Relaxed structures from a DFT study of a vacancy of C next to a vacancy of Si in SiC (F-43m)

They can include metastable forms and reference structures, such as a clean host or a free molecule. Learned potentials proposed many of the starting structures, and made any amorphous part.

A periodic cell (127 C and 127 Si atoms, charge +1, net moment 1 μB), relaxed in HSE06:
254
Lattice="-8.6976 8.6976 8.6976 8.6976 -8.6976 8.6976 8.6976 8.6976 -8.6976" pbc="T T T"
Si 8.691 6.527 -6.516
Si 6.522 8.698 -6.523
C 7.611 5.436 -5.436
C 11.957 5.435 -5.435
C 5.435 7.612 -5.436
C 9.785 7.607 -5.438
Si 4.348 4.35 -4.35
Si 8.697 4.351 -4.345
Si 6.521 6.525 -4.347
Si 4.348 8.697 -4.348
C 3.261 3.262 -3.262
C 7.612 3.266 -3.262
C 11.96 3.262 -3.261
C 5.436 5.436 -3.262
C 9.785 5.438 -3.261
C 3.261 7.61 -3.262
C 7.609 7.612 -3.261
C 5.433 9.788 -3.26
C 3.267 11.98 -3.236
Si 4.351 2.178 -2.177
Si 8.704 2.182 -2.176
Si 13.047 2.173 -2.173
Si 6.523 4.35 -2.174
Si 10.874 4.351 -2.173
Si 4.349 6.522 -2.175
Si 8.696 6.524 -2.173
Si 2.174 8.692 -2.175
Si 6.521 8.698 -2.174
Si 4.346 10.864 -2.173
C 3.26 1.094 -1.083
C 7.62 1.1 -1.088
C 11.958 1.086 -1.088
C 1.086 3.263 -1.087
C 5.436 3.262 -1.087
C 9.788 3.265 -1.087
C 3.263 5.436 -1.089
C 7.61 5.436 -1.087
C 1.087 7.609 -1.089
C 5.436 7.61 -1.087
C 3.26 9.784 -1.086
C 7.601 9.793 -1.087
C 1.084 11.955 -1.069
C 5.406 11.982 -1.093
C 1.113 16.279 -1.092
Si 0.005 -0.005 0.008
Si 4.34 0.015 -0.001
Si 8.696 0.001 -0.002
Si 2.173 2.182 0.002
Si 6.523 2.176 0
Si 10.871 2.174 -0.002
Si 4.35 4.349 0.001
Si 8.697 4.349 -0.001
Si -0.001 4.35 0
Si 2.176 6.522 -0.002
Si 6.523 6.522 0
Si 4.349 8.693 0.001
Si 2.167 10.852 0.007
Si 6.517 10.876 0.008
Si 4.331 13.014 0.033
Si 2.144 15.207 0.035
C 7.612 -1.089 1.092
C 11.957 -1.085 1.089
C 1.09 1.084 1.085
C 5.433 1.096 1.097
C 9.784 1.088 1.089
C 14.134 1.082 1.084
C -1.086 3.259 1.086
C 3.261 3.264 1.089
C 7.611 3.263 1.09
C 11.958 3.259 1.085
C 1.09 5.436 1.083
C 5.439 5.436 1.091
C 9.784 5.436 1.086
C 3.262 7.609 1.087
C 7.609 7.611 1.088
C 1.084 9.78 1.09
C 5.432 9.787 1.087
C 3.242 11.954 1.093
C 1.084 14.115 1.092
C -1.084 16.304 1.086
Si 4.347 -2.175 2.182
Si 8.699 -2.176 2.176
Si 13.044 -2.173 2.175
Si 2.166 -0.004 2.172
Si 6.521 0.001 2.173
Si 10.869 0.002 2.177
Si -0.001 2.175 2.175
Si 4.347 2.181 2.179
Si 8.696 2.174 2.174
Si 13.045 2.17 2.168
Si -2.174 4.349 2.173
Si 6.526 4.348 2.178
Si 10.871 4.347 2.167
Si 2.173 4.351 2.175
Si 0.006 6.525 2.167
Si 4.349 6.522 2.176
Si 8.697 6.522 2.172
Si 2.175 8.693 2.176
Si 6.524 8.696 2.176
Si -0.002 10.87 2.176
Si 4.352 10.864 2.182
Si 2.167 13.039 2.194
C -1.077 5.437 3.249
C 11.958 -3.261 3.261
C 5.433 -1.089 3.259
C 9.784 -1.087 3.264
C -1.088 1.086 3.261
C 3.261 1.08 3.255
C 7.61 1.088 3.263
C 11.959 1.094 3.269
C 1.086 3.26 3.261
C 5.436 3.265 3.266
C 9.787 3.264 3.265
C 14.13 3.251 3.253
C 3.261 5.437 3.263
C 7.619 5.436 3.271
C 11.957 5.432 3.254
C 1.089 7.611 3.26
C 5.437 7.61 3.263
C 9.783 7.607 3.26
C -1.086 9.787 3.259
C 3.26 9.785 3.262
C 1.084 11.956 3.267
C 5.432 11.96 3.26
Si 6.521 -2.175 4.349
Si 10.872 -2.176 4.349
Si 4.348 -0.001 4.349
Si 8.696 -0.002 4.348
Si -2.176 2.175 4.348
Si 2.172 2.172 4.347
Si 6.522 2.174 4.349
Si 13.037 4.35 4.333
Si -0.002 4.351 4.347
Si -2.162 6.546 4.331
Si 2.173 6.523 4.349
Si -4.32 8.713 4.334
Si 0.005 8.702 4.345
Si -2.17 10.881 4.344
Si 4.349 -4.35 4.354
Si 2.174 -2.174 4.354
Si -0.002 0.001 4.35
Si 10.864 2.176 4.353
Si 8.702 4.341 4.354
Si 4.347 4.35 4.35
Si 6.524 6.523 4.351
Si 4.35 8.695 4.351
Si 2.175 10.871 4.353
C -3.15 5.334 5.309
C 7.609 -5.436 5.436
C 5.436 -3.262 5.436
C 9.782 -3.262 5.433
C 3.261 -1.087 5.436
C 7.609 -1.088 5.435
C 1.087 1.085 5.436
C 5.435 1.087 5.435
C 9.785 1.089 5.439
C -1.086 3.257 5.438
C 3.26 3.26 5.434
C 7.613 3.263 5.44
C 1.084 5.436 5.436
C 5.436 5.437 5.437
C -1.083 7.617 5.43
C 3.26 7.611 5.436
C 7.615 7.608 5.439
C -3.255 9.797 5.429
C 1.089 9.786 5.436
C 5.437 9.784 5.436
C 9.81 5.441 5.465
Si 8.697 -6.521 6.525
Si 6.523 -4.349 6.524
Si 10.871 -4.349 6.522
Si 4.349 -2.174 6.525
Si 8.696 -2.176 6.522
Si 2.174 0 6.525
Si 6.521 -0.001 6.522
Si 0.002 2.173 6.524
Si 4.346 2.174 6.522
Si 8.691 2.167 6.52
Si 2.172 4.349 6.522
Si 6.519 4.349 6.523
Si 10.841 4.313 6.537
Si -2.171 4.356 6.53
Si -0.001 6.526 6.52
Si 4.347 6.524 6.523
Si 8.692 6.521 6.525
Si -6.512 8.705 6.536
Si -2.162 8.715 6.5
Si 2.173 8.697 6.523
Si 6.524 8.695 6.524
C 5.439 -5.44 7.611
C 3.263 -3.26 7.611
C 7.61 -3.262 7.61
C 1.084 -1.084 7.611
C 5.436 -1.086 7.61
C 3.261 1.088 7.61
C 7.611 1.088 7.611
C 1.086 3.261 7.611
C 5.435 3.263 7.609
C -1.088 5.436 7.611
C 3.26 5.437 7.609
C 7.611 5.435 7.612
C 1.084 7.611 7.61
C 5.436 7.61 7.609
C -3.15 7.738 7.713
Si 6.526 -6.527 8.699
Si 4.35 -4.35 8.697
Si 2.174 -2.173 8.697
Si 6.523 -2.175 8.697
Si -0.003 0.003 8.7
Si 4.348 0.001 8.697
Si 8.697 -0.004 8.695
Si 2.174 2.175 8.698
Si 6.519 2.174 8.695
Si 0.003 4.349 8.697
Si 8.679 4.342 8.704
Si 4.346 4.351 8.695
Si -2.171 6.516 8.691
Si 2.172 6.524 8.698
Si 6.519 6.523 8.697
Si 4.347 8.696 8.696
C 5.436 -3.262 9.784
C 3.261 -1.087 9.785
C 7.612 -1.087 9.781
C 1.085 1.088 9.785
C 5.436 1.09 9.781
C -1.093 3.264 9.782
C 3.261 3.265 9.781
C 7.606 3.259 9.787
C -3.292 5.442 9.762
C 1.086 5.436 9.785
C 5.435 5.438 9.784
C -5.43 7.585 9.764
Si 4.351 -2.172 10.868
Si 2.177 0.001 10.872
Si 6.528 0.005 10.863
Si 0 2.173 10.873
Si 4.351 2.181 10.865
Si -2.181 4.341 10.868
Si 2.174 4.349 10.872
Si 6.519 4.351 10.872
C 5.443 -1.08 11.947
C 3.264 1.097 11.95
C -1.087 1.086 11.96
C 1.085 3.261 11.959
C 5.436 3.266 11.957
C -1.097 5.436 11.951
Si 2.186 -2.187 13.039
Si 0.004 -0.001 13.048
Si -2.173 2.173 13.048
Si 2.177 2.174 13.046
Si -0.003 4.347 13.044
C 3.177 -0.977 14.023
C 1.086 1.088 14.137
C -1.078 1.077 16.308

A periodic cell (127 C and 127 Si atoms, net moment 2 μB), relaxed in HSE06:
254
Lattice="-8.6976 8.6976 8.6976 8.6976 -8.6976 8.6976 8.6976 8.6976 -8.6976" pbc="T T T"
Si 6.522 8.699 -6.521
Si 6.527 6.526 -4.352
Si 8.7 4.348 -4.349
Si 4.349 4.351 -4.35
Si 4.349 8.698 -4.346
C 3.263 3.262 -3.261
C 7.608 3.262 -3.261
C 11.959 3.261 -3.262
C 5.438 5.437 -3.264
C 9.783 5.437 -3.261
C 7.61 7.611 -3.263
C 5.428 9.784 -3.264
C 3.268 11.988 -3.236
Si 4.348 2.178 -2.175
Si 10.872 4.347 -2.177
Si 2.176 4.351 -2.173
Si 6.523 4.35 -2.175
Si 4.35 6.526 -2.174
Si 8.698 6.524 -2.174
Si 2.178 8.697 -2.17
Si 6.523 8.704 -2.171
Si 4.354 10.883 -2.143
C 3.259 1.087 -1.089
C 11.959 1.088 -1.087
C 1.087 3.262 -1.086
C 5.435 3.262 -1.087
C 9.781 3.259 -1.088
C 3.263 5.437 -1.086
C 7.61 5.436 -1.087
C 5.436 7.611 -1.087
C 3.26 9.781 -1.088
C 1.112 11.988 -1.081
Si 4.347 0.001 -0.002
Si 13.044 0.001 0.001
Si 2.174 2.178 0
Si 6.521 2.172 0
Si 10.871 2.174 -0.001
Si 8.696 4.348 -0.002
Si -0.002 4.351 0.001
Si 4.349 4.351 0.001
Si 2.174 6.526 0.002
Si 6.523 6.525 -0.001
Si 0.002 8.698 0.001
Si 4.352 8.702 0.003
Si 2.205 10.883 0.005
C 11.958 -1.084 1.09
C 1.088 1.084 1.084
C 5.433 1.083 1.085
C 9.785 1.09 1.087
C 14.133 1.088 1.089
C -1.088 3.262 1.089
C 3.262 3.262 1.087
C 7.609 3.26 1.087
C 11.959 3.262 1.087
C 1.084 5.437 1.09
C 5.436 5.436 1.088
C 9.785 5.434 1.086
C 3.261 7.611 1.088
C 7.612 7.608 1.088
C 1.084 9.784 1.08
C 5.442 9.777 1.094
C -1.083 11.962 1.085
C 1.112 14.127 1.058
C -1.085 16.307 1.084
C 3.202 11.879 1.167
Si 13.045 -2.174 2.175
Si 2.17 -0.01 2.167
Si 6.521 -0.009 2.173
Si 10.869 0.003 2.178
Si -0.001 2.175 2.177
Si 4.348 2.172 2.172
Si 8.696 2.172 2.174
Si 13.045 2.176 2.177
Si -2.177 4.349 2.177
Si 6.521 4.347 2.173
Si 10.871 4.349 2.171
Si 2.174 4.35 2.175
Si -0.004 6.526 2.178
Si 4.348 6.525 2.174
Si 8.695 6.523 2.17
Si -2.173 8.699 2.174
Si 2.177 8.704 2.175
Si 6.523 8.697 2.175
Si 0.009 10.874 2.173
Si 4.361 10.879 2.167
Si -2.173 13.047 2.172
Si 2.205 13.041 2.164
Si 0.009 15.225 2.167
C 3.26 -3.26 3.265
C 7.618 -3.268 3.27
C 11.959 -3.262 3.261
C 1.09 -1.091 3.257
C 5.428 -1.085 3.263
C 9.784 -1.086 3.262
C 14.133 -1.088 3.259
C -1.088 1.088 3.262
C 3.261 1.078 3.252
C 7.609 1.087 3.261
C 11.958 1.096 3.27
C -3.265 3.264 3.266
C 1.087 3.262 3.259
C 5.435 3.26 3.261
C 9.785 3.265 3.265
C -1.097 5.436 3.27
C 3.261 5.436 3.261
C 7.61 5.436 3.262
C -3.265 7.609 3.265
C 1.085 7.611 3.262
C 5.436 7.608 3.263
C -1.087 9.786 3.261
C 3.267 9.777 3.27
C -3.26 11.959 3.261
C 1.084 11.966 3.263
C -1.079 14.134 3.252
Si 2.178 -2.178 4.349
Si 6.523 -2.178 4.342
Si 10.871 -2.174 4.349
Si -0.001 0 4.349
Si 4.349 -0.003 4.349
Si 8.697 0 4.349
Si 2.171 2.17 4.345
Si 6.522 2.172 4.348
Si 4.346 4.348 4.348
Si 8.692 4.346 4.343
Si 2.174 6.524 4.349
Si 6.518 6.523 4.347
Si 0 8.698 4.349
Si -2.173 10.872 4.348
Si 2.177 10.872 4.342
Si 8.7 -4.349 4.351
Si -2.177 2.176 4.358
Si 10.868 2.182 4.358
Si -0.001 4.348 4.352
Si -2.183 6.527 4.358
Si 4.348 8.695 4.351
C 7.612 -5.437 5.439
C 5.436 -3.262 5.435
C 9.788 -3.262 5.439
C 3.26 -1.086 5.437
C 7.61 -1.086 5.435
C 11.958 -1.088 5.435
C 1.086 1.087 5.435
C 5.435 1.09 5.437
C 9.788 1.092 5.439
C -1.087 3.269 5.433
C 3.26 3.259 5.433
C 7.613 3.265 5.437
C 1.087 5.437 5.435
C 5.435 5.434 5.436
C 9.78 5.454 5.432
C -1.092 7.607 5.439
C 3.262 7.607 5.439
C 7.605 7.614 5.433
C -3.265 9.782 5.437
C 1.085 9.784 5.435
C 5.436 9.783 5.439
C -3.291 5.429 5.462
Si 8.695 -6.518 6.524
Si 6.523 -4.348 6.521
Si 4.35 -2.174 6.521
Si 8.698 -2.174 6.522
Si 2.173 -0.001 6.523
Si 6.527 0.003 6.521
Si -0.007 2.174 6.527
Si 4.347 2.174 6.523
Si 8.707 2.182 6.519
Si 2.171 4.347 6.523
Si 6.519 4.349 6.523
Si 10.848 4.37 6.5
Si -4.37 6.547 6.499
Si 0 6.519 6.527
Si 4.346 6.521 6.525
Si 8.679 6.53 6.516
Si -2.183 8.688 6.519
Si 2.174 8.697 6.522
Si 6.518 8.7 6.524
Si -0.004 10.868 6.521
Si 4.348 10.872 6.521
Si -2.186 4.343 6.555
C 7.61 -7.611 7.61
C 5.436 -5.437 7.61
C 3.263 -3.263 7.61
C 7.61 -3.262 7.61
C 1.09 -1.091 7.611
C 5.438 -1.084 7.61
C 9.783 -1.088 7.61
C -1.08 1.079 7.617
C 3.261 1.088 7.61
C 7.619 1.096 7.61
C -3.183 3.183 7.552
C 1.086 3.261 7.61
C 5.435 3.262 7.611
C -1.084 5.437 7.609
C 3.26 5.434 7.612
C 7.61 5.438 7.609
C -3.291 7.585 7.617
C 1.087 7.611 7.61
C 5.435 7.61 7.612
C -1.097 9.776 7.61
Si 8.692 -8.692 8.701
Si 6.521 -6.522 8.699
Si 4.349 -4.349 8.696
Si 2.176 -2.176 8.695
Si 6.523 -2.174 8.696
Si 0.002 -0.003 8.697
Si 4.349 0.001 8.696
Si -2.183 2.182 8.71
Si 2.172 2.175 8.697
Si 6.525 2.176 8.697
Si -0.005 4.345 8.701
Si 4.346 4.348 8.698
Si 8.696 4.35 8.696
Si -6.548 6.547 8.676
Si -2.186 6.492 8.703
Si 2.171 6.523 8.7
Si 6.519 6.523 8.698
Si -0.001 8.695 8.698
C 5.435 -3.262 9.785
C 3.263 -1.088 9.784
C 7.608 -1.088 9.785
C 1.089 1.086 9.786
C 5.437 1.088 9.785
C -1.079 3.255 9.791
C 3.261 3.261 9.785
C 1.086 5.436 9.785
C 5.435 5.436 9.785
C -5.43 7.585 9.756
C -1.087 7.613 9.778
C -3.182 5.495 9.865
Si 4.348 -2.174 10.869
Si 2.174 0.002 10.867
Si 0 2.174 10.872
Si 4.35 2.176 10.87
Si -2.182 4.337 10.865
Si 2.172 4.35 10.872
Si -4.344 6.492 10.861
Si -0.007 6.52 10.872
C 3.259 -3.26 11.959
C 1.083 -1.084 11.954
C -1.087 1.086 11.96
C 3.261 1.087 11.96
C -3.256 3.255 11.968
C 1.089 3.261 11.961
Si 4.347 -4.347 13.045
Si 2.167 -2.167 13.029
Si -0.004 0.004 13.043
Si 4.351 0.005 13.041
Si -2.175 2.174 13.047
Si 2.174 2.179 13.044
Si -4.346 4.345 13.042
C 3.243 -1.083 14.13
C 1.083 1.092 14.13
Si 2.167 0.018 15.214
C 1.083 -1.083 16.29

A periodic cell (127 C and 127 Si atoms, charge -1, net moment 1 μB), relaxed in HSE06:
254
Lattice="-8.6976 8.6976 8.6976 8.6976 -8.6976 8.6976 8.6976 8.6976 -8.6976" pbc="T T T"
Si 6.522 8.697 -6.523
C 7.611 5.436 -5.437
C 5.436 7.612 -5.435
C 9.785 7.608 -5.437
Si 6.523 6.527 -4.35
Si 6.509 10.874 -4.351
Si 4.345 4.35 -4.345
Si 10.871 6.522 -4.346
Si 8.694 8.698 -4.349
C 3.258 3.26 -3.259
C 7.608 3.26 -3.262
C 11.958 3.262 -3.261
C 5.434 5.438 -3.261
C 9.784 5.434 -3.26
C 3.26 7.616 -3.261
C 7.613 7.609 -3.26
C 5.443 9.784 -3.253
Si 4.347 2.174 -2.174
Si 8.697 2.174 -2.176
Si 13.046 2.174 -2.173
Si 10.87 4.347 -2.173
Si 6.521 4.351 -2.176
Si 4.345 6.532 -2.177
Si 8.695 6.523 -2.174
Si 6.515 8.703 -2.18
Si 4.293 10.918 -2.214
C 11.959 1.088 -1.087
C 1.089 3.26 -1.09
C 5.433 3.26 -1.089
C 9.782 3.26 -1.087
C 3.259 5.438 -1.09
C 7.608 5.436 -1.087
C 11.957 5.433 -1.087
C 1.087 7.616 -1.088
C 5.433 7.615 -1.087
C 3.256 9.8 -1.092
C 1.115 16.274 -1.091
Si 2.135 10.918 -0.055
Si 4.353 0.006 0.005
Si 8.702 0.001 0.001
Si 13.046 -0.001 0.002
Si 2.174 2.174 -0.002
Si 6.524 2.176 0
Si 10.873 2.175 0.004
Si 8.696 4.349 0.002
Si 13.047 4.346 0.004
Si 0.003 4.35 -0.004
Si 4.344 4.352 -0.004
Si 2.172 6.532 -0.003
Si 6.517 6.527 -0.002
Si 10.869 6.523 0.002
Si 4.334 8.715 -0.015
Si 8.691 8.703 0
Si 6.506 10.885 -0.004
Si 0.008 17.379 0.005
C 7.614 -1.085 1.09
C 1.091 1.08 1.084
C 5.437 1.087 1.089
C 9.783 1.085 1.084
C 14.136 1.086 1.086
C -1.077 3.261 1.078
C 3.259 3.26 1.085
C 7.608 3.259 1.084
C 11.96 3.261 1.087
C 1.087 5.438 1.086
C 5.43 5.436 1.082
C 9.783 5.436 1.086
C -1.087 7.612 1.087
C 3.262 7.615 1.085
C 7.607 7.613 1.086
C 1.096 9.784 1.094
C 5.43 9.794 1.082
C -1.106 11.971 1.107
C 3.25 11.991 1.063
C 1.1 14.125 1.079
C -1.085 16.302 1.086
Si 4.354 -2.171 2.189
Si 8.703 -2.171 2.179
Si 13.045 -2.172 2.176
Si 2.17 -0.002 2.177
Si 6.528 0.004 2.18
Si 10.876 0.003 2.177
Si -0.002 2.172 2.173
Si 4.348 2.176 2.175
Si 8.703 2.176 2.178
Si 13.047 2.175 2.186
Si 6.518 4.348 2.169
Si 10.87 4.345 2.182
Si 2.173 4.351 2.173
Si -0.002 6.527 2.174
Si 4.346 6.527 2.169
Si 8.695 6.52 2.177
Si -2.174 8.697 2.174
Si 2.169 8.703 2.167
Si 6.518 8.701 2.17
Si -0.003 10.874 2.161
Si 4.344 10.885 2.158
Si 2.171 13.047 2.174
Si 0.003 15.218 2.17
C -3.242 3.273 3.243
C 7.598 5.431 3.25
C 3.262 -3.261 3.264
C 7.609 -3.261 3.26
C 11.956 -3.26 3.265
C 5.438 -1.085 3.266
C 9.783 -1.085 3.262
C -1.086 1.087 3.26
C 3.261 1.083 3.259
C 7.61 1.088 3.261
C 11.951 1.08 3.251
C 1.087 3.26 3.26
C 5.433 3.259 3.259
C 9.782 3.257 3.254
C -1.089 5.436 3.263
C 3.261 5.436 3.259
C -3.263 7.605 3.264
C 1.089 7.609 3.264
C 5.434 7.613 3.259
C -1.089 9.784 3.263
C 3.261 9.795 3.253
C 7.61 9.784 3.261
C -3.271 11.959 3.272
C 1.086 11.961 3.26
Si 13.043 0.016 4.35
Si 2.173 2.174 4.349
Si -0.003 4.348 4.348
Si 4.35 4.349 4.347
Si 8.697 4.326 4.349
Si 2.174 6.523 4.347
Si 6.525 6.52 4.347
Si 10.878 6.494 4.345
Si 0 8.698 4.345
Si 4.348 8.703 4.342
Si 8.697 8.686 4.349
Si -2.177 10.87 4.347
Si 2.173 10.874 4.345
Si 6.522 10.871 4.347
Si -0.001 13.046 4.346
Si 4.349 -4.348 4.351
Si 8.699 -4.349 4.35
Si 6.528 -2.171 4.354
Si 10.872 -2.166 4.351
Si 4.349 0.001 4.354
Si 8.707 0.015 4.359
Si 6.527 2.176 4.354
Si 10.896 2.216 4.384
Si 13.013 4.316 4.368
Si -2.18 6.521 4.352
Si -4.344 8.682 4.357
C 9.671 5.532 5.323
C 5.437 -3.263 5.437
C 9.783 -3.26 5.435
C 3.259 -1.088 5.437
C 7.611 -1.085 5.435
C 1.085 1.088 5.436
C 5.432 1.085 5.435
C 9.784 1.097 5.436
C 12.012 3.233 5.369
C -1.089 3.263 5.436
C 3.261 3.26 5.434
C 7.602 3.257 5.434
C -3.27 5.427 5.449
C 1.088 5.434 5.435
C 5.434 5.436 5.435
C -1.088 7.608 5.437
C 3.262 7.613 5.433
C 7.604 7.614 5.442
C -3.265 9.778 5.44
C 1.087 9.785 5.435
C 5.434 9.788 5.436
C -5.441 7.576 5.464
Si 6.526 -4.349 6.525
Si 10.87 -4.346 6.522
Si 4.347 -2.176 6.526
Si 8.7 -2.166 6.524
Si 2.173 0.001 6.525
Si 6.525 0.003 6.528
Si 10.869 0.023 6.52
Si -0.005 2.177 6.522
Si 4.352 2.175 6.524
Si 8.732 2.216 6.548
Si -2.175 4.349 6.52
Si 2.175 4.347 6.522
Si 6.53 4.345 6.522
Si -4.324 6.518 6.535
Si 0.003 6.522 6.522
Si 4.351 6.523 6.521
Si 8.694 6.494 6.53
Si -6.522 8.687 6.525
Si -2.172 8.696 6.52
Si 2.176 8.699 6.522
Si 6.52 8.694 6.523
C 5.44 -5.44 7.61
C 7.613 -3.26 7.608
C 1.083 -1.084 7.611
C 5.432 -1.091 7.608
C -1.096 1.097 7.61
C 3.261 1.088 7.61
C 7.599 1.08 7.603
C -3.287 3.294 7.6
C 1.087 3.262 7.61
C 5.435 3.261 7.612
C -1.085 5.437 7.611
C 3.261 5.433 7.609
C 7.601 5.434 7.619
C -3.262 7.605 7.623
C 1.088 7.61 7.609
C 5.433 7.61 7.612
C -5.436 9.779 7.611
C -1.09 9.781 7.61
C 7.62 9.773 7.61
C 9.717 3.233 7.664
Si 6.528 -6.529 8.7
Si 6.524 -2.172 8.696
Si 4.35 -0.001 8.698
Si 8.698 0.016 8.694
Si 2.175 2.174 8.697
Si 6.534 2.175 8.698
Si 0.002 4.349 8.698
Si 4.352 4.346 8.699
Si 8.716 4.316 8.665
Si -4.343 4.37 8.705
Si -6.511 6.517 8.723
Si -2.16 6.526 8.703
Si 2.177 6.521 8.697
Si 6.521 6.515 8.697
C 5.441 -3.261 9.779
C 3.263 -1.087 9.782
C 1.086 1.09 9.783
C 5.434 1.086 9.788
C -1.092 3.264 9.783
C 3.261 3.258 9.789
C 1.087 5.435 9.786
C 5.43 5.437 9.79
C -3.263 5.451 9.784
C -5.424 7.605 9.786
C 3.259 7.607 9.781
Si 6.527 -4.353 10.866
Si 4.347 -2.183 10.87
Si 2.173 -0.003 10.869
Si -0.002 2.173 10.871
Si 4.35 2.169 10.878
Si -2.174 4.347 10.873
Si 2.176 4.348 10.875
Si 6.517 4.345 10.876
C 3.269 -3.263 11.95
C 1.092 -1.084 11.953
C 3.26 1.075 11.969
C -3.264 3.264 11.956
C 1.086 3.258 11.961
Si 2.174 2.169 13.049
C 1.09 1.077 14.137
C -1.086 3.258 14.134
Si 0.002 2.169 15.221
